Relaxed surfaces of CoAs (Pnma)

Miller indices refer to the conventional cell with roughly a = 5.2 Å, b = 3.5 Å, c = 5.8 Å. A slab's termination, or an adsorbate's site, needn't be the most stable one. Unless it was free, the lattice is the bulk crystal's, which may come from another functional.

A (011) slab (12 As and 12 Co atoms), relaxed in RPBE:
24
Lattice="5.2991 0 0 0 6.8813 0 0 0 22.1149" pbc="T T F"
As 3.684 0.803 7.041
As 4.265 4.244 7.041
Co 5.259 2.234 8.101
Co 2.689 5.675 8.101
Co 2.723 2.831 8.236
Co 5.226 6.272 8.236
As 1.64 0.815 8.925
As 1.01 4.256 8.925
As 4.165 2.535 10.09
As 3.784 5.976 10.09
Co 0.001 0.632 10.957
Co 2.649 4.073 10.957
Co 2.651 1.007 11.158
Co 5.298 4.448 11.158
As 1.134 2.545 12.024
As 1.515 5.986 12.024
As 4.289 0.824 13.19
As 3.659 4.265 13.19
Co 2.576 2.249 13.879
Co 0.073 5.69 13.879
Co 0.04 2.846 14.014
Co 2.61 6.286 14.014
As 1.034 0.836 15.074
As 1.615 4.277 15.074

A (011) slab with H added as an adsorbate (24 As, 24 Co and 1 H atoms), relaxed in RPBE with the first 24 atoms held:
49
Lattice="5.2991 6.8813 0 -5.2991 6.8813 0 0 0 22.1149" pbc="T T F"
As -1.034 4.244 5.791
As -1.615 7.685 5.791
As 3.684 7.685 5.791
As -1.034 11.125 5.791
Co -0.04 2.234 6.851
Co -2.61 5.675 6.851
Co 2.689 5.675 6.851
Co -0.04 9.115 6.851
Co -0.073 6.272 6.986
Co -2.576 9.712 6.986
Co 2.723 9.712 6.986
Co -0.073 13.153 6.986
As 1.01 4.256 7.675
As -3.659 7.697 7.675
As 1.64 7.697 7.675
As 1.01 11.137 7.675
As -1.134 2.535 8.84
As -1.515 5.976 8.84
As 3.784 5.976 8.84
As -1.134 9.416 8.84
Co 0.001 0.632 9.707
Co -2.651 4.073 9.707
Co 2.649 4.073 9.707
Co 0.001 7.514 9.707
Co -0.001 4.458 9.909
Co -2.653 7.897 9.915
Co 2.652 7.904 9.931
Co 0.003 11.328 9.916
As 1.116 2.547 10.796
As -3.782 5.988 10.773
As 1.519 5.988 10.781
As 1.131 9.43 10.784
As -1.627 4.291 11.894
As 4.284 7.663 11.893
As -1.008 7.72 11.955
As -1.644 11.122 11.952
Co 0.075 5.7 12.631
Co -2.764 9.116 12.647
Co 0.069 12.554 12.625
Co 2.671 9.151 12.711
Co -0.03 2.8 12.849
Co -2.684 6.283 12.761
Co 2.61 6.257 12.774
Co 0.082 9.733 12.784
H -1.419 2.519 13.805
As 1.586 4.256 13.84
As -4.278 7.657 13.847
As 1.055 7.716 13.839
As 1.616 11.203 13.854

A (011) slab with H added as an adsorbate (24 As, 24 Co and 1 H atoms), relaxed in RPBE with the first 24 atoms held:
49
Lattice="5.2991 6.8813 0 -5.2991 6.8813 0 0 0 22.1149" pbc="T T F"
As -1.034 4.244 5.791
As -1.615 7.685 5.791
As 3.684 7.685 5.791
As -1.034 11.125 5.791
Co -0.04 2.234 6.851
Co -2.61 5.675 6.851
Co 2.689 5.675 6.851
Co -0.04 9.115 6.851
Co -0.073 6.272 6.986
Co -2.576 9.712 6.986
Co 2.723 9.712 6.986
Co -0.073 13.153 6.986
As 1.01 4.256 7.675
As -3.659 7.697 7.675
As 1.64 7.697 7.675
As 1.01 11.137 7.675
As -1.134 2.535 8.84
As -1.515 5.976 8.84
As 3.784 5.976 8.84
As -1.134 9.416 8.84
Co 0.001 0.632 9.707
Co -2.651 4.073 9.707
Co 2.649 4.073 9.707
Co 0.001 7.514 9.707
Co -0.004 4.452 9.932
Co -2.649 7.893 9.915
Co 2.654 7.886 9.915
Co 0.005 11.332 9.904
As 1.132 2.552 10.791
As -3.784 5.993 10.776
As 1.518 5.98 10.788
As 1.138 9.421 10.779
As -1.662 4.257 11.884
As -0.991 7.676 11.946
As -1.592 11.14 11.897
As 4.304 7.721 11.956
Co -2.703 9.124 12.619
Co 2.584 9.128 12.64
Co 0.083 12.579 12.639
Co 0.062 5.64 12.694
Co 0.054 2.891 12.83
Co -2.682 6.272 12.766
Co 2.626 6.275 12.767
Co 0.048 9.705 12.776
H -0.139 4.337 13.775
As -4.248 7.721 13.831
As 1.04 7.69 13.834
As 1.625 11.146 13.83
As 1.832 4.228 13.883

A (011) slab with H added as an adsorbate (24 As, 24 Co and 1 H atoms), relaxed in RPBE with the first 24 atoms held:
49
Lattice="5.2991 6.8813 0 -5.2991 6.8813 0 0 0 22.1149" pbc="T T F"
As -1.034 4.244 5.791
As -1.615 7.685 5.791
As 3.684 7.685 5.791
As -1.034 11.125 5.791
Co -0.04 2.234 6.851
Co -2.61 5.675 6.851
Co 2.689 5.675 6.851
Co -0.04 9.115 6.851
Co -0.073 6.272 6.986
Co -2.576 9.712 6.986
Co 2.723 9.712 6.986
Co -0.073 13.153 6.986
As 1.01 4.256 7.675
As -3.659 7.697 7.675
As 1.64 7.697 7.675
As 1.01 11.137 7.675
As -1.134 2.535 8.84
As -1.515 5.976 8.84
As 3.784 5.976 8.84
As -1.134 9.416 8.84
Co 0.001 0.632 9.707
Co -2.651 4.073 9.707
Co 2.649 4.073 9.707
Co 0.001 7.514 9.707
Co -0.007 4.453 9.922
Co -2.646 7.897 9.915
Co 2.654 7.887 9.91
Co 0.007 11.34 9.9
As 1.117 2.538 10.763
As -3.777 5.992 10.779
As 1.512 5.993 10.768
As 1.139 9.428 10.777
As -1.638 4.271 11.935
As -1.004 7.719 11.939
As 4.297 7.695 11.934
As -1.57 11.149 11.9
Co 0.064 5.727 12.64
Co 2.588 9.126 12.629
Co -2.723 9.155 12.616
Co 0.092 12.572 12.645
Co 0.018 2.806 12.764
Co -2.68 6.295 12.769
Co 2.613 6.276 12.761
Co 0.056 9.725 12.777
As 1.604 4.262 13.714
As -4.254 7.712 13.84
As 1.048 7.724 13.841
As 1.642 11.153 13.836
H 1.894 4.259 15.22

A (011) slab with S added as an adsorbate (24 As, 24 Co and 1 S atoms), relaxed in RPBE with the first 24 atoms held:
49
Lattice="5.2991 6.8813 0 -5.2991 6.8813 0 0 0 22.1149" pbc="T T F"
As -1.034 4.244 5.791
As -1.615 7.685 5.791
As 3.684 7.685 5.791
As -1.034 11.125 5.791
Co -0.04 2.234 6.851
Co -2.61 5.675 6.851
Co 2.689 5.675 6.851
Co -0.04 9.115 6.851
Co -0.073 6.272 6.986
Co -2.576 9.712 6.986
Co 2.723 9.712 6.986
Co -0.073 13.153 6.986
As 1.01 4.256 7.675
As -3.659 7.697 7.675
As 1.64 7.697 7.675
As 1.01 11.137 7.675
As -1.134 2.535 8.84
As -1.515 5.976 8.84
As 3.784 5.976 8.84
As -1.134 9.416 8.84
Co 0.001 0.632 9.707
Co -2.651 4.073 9.707
Co 2.649 4.073 9.707
Co 0.001 7.514 9.707
Co 0.005 4.47 9.912
Co -2.656 7.91 9.911
Co 2.65 7.872 9.914
Co 0.009 11.335 9.908
As 1.124 2.554 10.841
As -3.772 6.001 10.777
As 1.509 5.977 10.825
As 1.144 9.416 10.775
As -1.635 4.251 11.86
As -1.575 11.138 11.868
As -0.985 7.676 11.961
As 4.315 7.717 11.955
Co 2.6 9.133 12.627
Co 0.099 12.574 12.627
Co 0.05 5.635 12.75
Co -2.68 9.125 12.668
Co -2.664 6.255 12.769
Co 2.645 6.275 12.787
Co 0.063 9.709 12.767
Co 0.035 2.861 12.881
As -4.228 7.679 13.843
As 1.078 7.726 13.839
As 1.629 11.14 13.82
As 1.938 4.244 13.997
S -0.263 4.317 14.609

A (011) slab with S added as an adsorbate (24 As, 24 Co and 1 S atoms), relaxed in RPBE with the first 24 atoms held:
49
Lattice="5.2991 6.8813 0 -5.2991 6.8813 0 0 0 22.1149" pbc="T T F"
As -1.034 4.244 5.791
As -1.615 7.685 5.791
As 3.684 7.685 5.791
As -1.034 11.125 5.791
Co -0.04 2.234 6.851
Co -2.61 5.675 6.851
Co 2.689 5.675 6.851
Co -0.04 9.115 6.851
Co -0.073 6.272 6.986
Co -2.576 9.712 6.986
Co 2.723 9.712 6.986
Co -0.073 13.153 6.986
As 1.01 4.256 7.675
As -3.659 7.697 7.675
As 1.64 7.697 7.675
As 1.01 11.137 7.675
As -1.134 2.535 8.84
As -1.515 5.976 8.84
As 3.784 5.976 8.84
As -1.134 9.416 8.84
Co 0.001 0.632 9.707
Co -2.651 4.073 9.707
Co 2.649 4.073 9.707
Co 0.001 7.514 9.707
Co 0.003 4.45 9.929
Co 2.646 7.903 9.926
Co 0.007 11.344 9.896
Co -2.644 7.92 9.958
As 1.117 2.548 10.794
As -3.772 5.988 10.772
As 1.523 5.989 10.769
As 1.113 9.425 10.824
As -1.613 11.16 11.85
As -1.638 4.223 11.946
As -0.998 7.637 11.888
As 4.293 7.711 11.962
Co 0.076 5.675 12.617
Co 0.085 12.569 12.613
Co -2.629 9.068 12.668
Co 2.537 9.087 12.67
Co 0.09 2.852 12.811
Co -2.683 6.231 12.765
Co 2.626 6.246 12.764
Co -0.046 9.732 12.927
As -4.278 7.675 13.83
As 1.637 11.124 13.849
As 1.667 4.305 13.877
As 1.033 7.611 13.876
S -1.557 9.604 14.534

A (011) slab (24 As and 24 Co atoms), relaxed in RPBE with the first 24 atoms held:
48
Lattice="5.2991 6.8813 0 -5.2991 6.8813 0 0 0 22.1149" pbc="T T F"
As -1.034 4.244 5.791
As -1.615 7.685 5.791
As 3.684 7.685 5.791
As -1.034 11.125 5.791
Co -0.04 2.234 6.851
Co -2.61 5.675 6.851
Co 2.689 5.675 6.851
Co -0.04 9.115 6.851
Co -0.073 6.272 6.986
Co -2.576 9.712 6.986
Co 2.723 9.712 6.986
Co -0.073 13.153 6.986
As 1.01 4.256 7.675
As -3.659 7.697 7.675
As 1.64 7.697 7.675
As 1.01 11.137 7.675
As -1.134 2.535 8.84
As -1.515 5.976 8.84
As 3.784 5.976 8.84
As -1.134 9.416 8.84
Co 0.001 0.632 9.707
Co -2.651 4.073 9.707
Co 2.649 4.073 9.707
Co 0.001 7.514 9.707
Co -0.002 4.447 9.91
Co -2.648 7.887 9.91
Co 2.651 7.888 9.91
Co -0.001 11.328 9.908
As 1.134 2.544 10.774
As -3.784 5.985 10.775
As 1.516 5.985 10.774
As 1.134 9.426 10.775
As -1.639 4.263 11.94
As -1.01 7.704 11.94
As 4.289 7.704 11.94
As -1.64 11.144 11.94
Co 0.073 5.687 12.628
Co -2.723 9.127 12.629
Co 2.577 9.128 12.629
Co 0.073 12.568 12.63
Co 0.04 2.844 12.764
Co -2.689 6.285 12.764
Co 2.61 6.284 12.764
Co 0.039 9.725 12.766
As 1.616 4.273 13.824
As -4.264 7.714 13.825
As 1.034 7.715 13.824
As 1.615 11.156 13.824
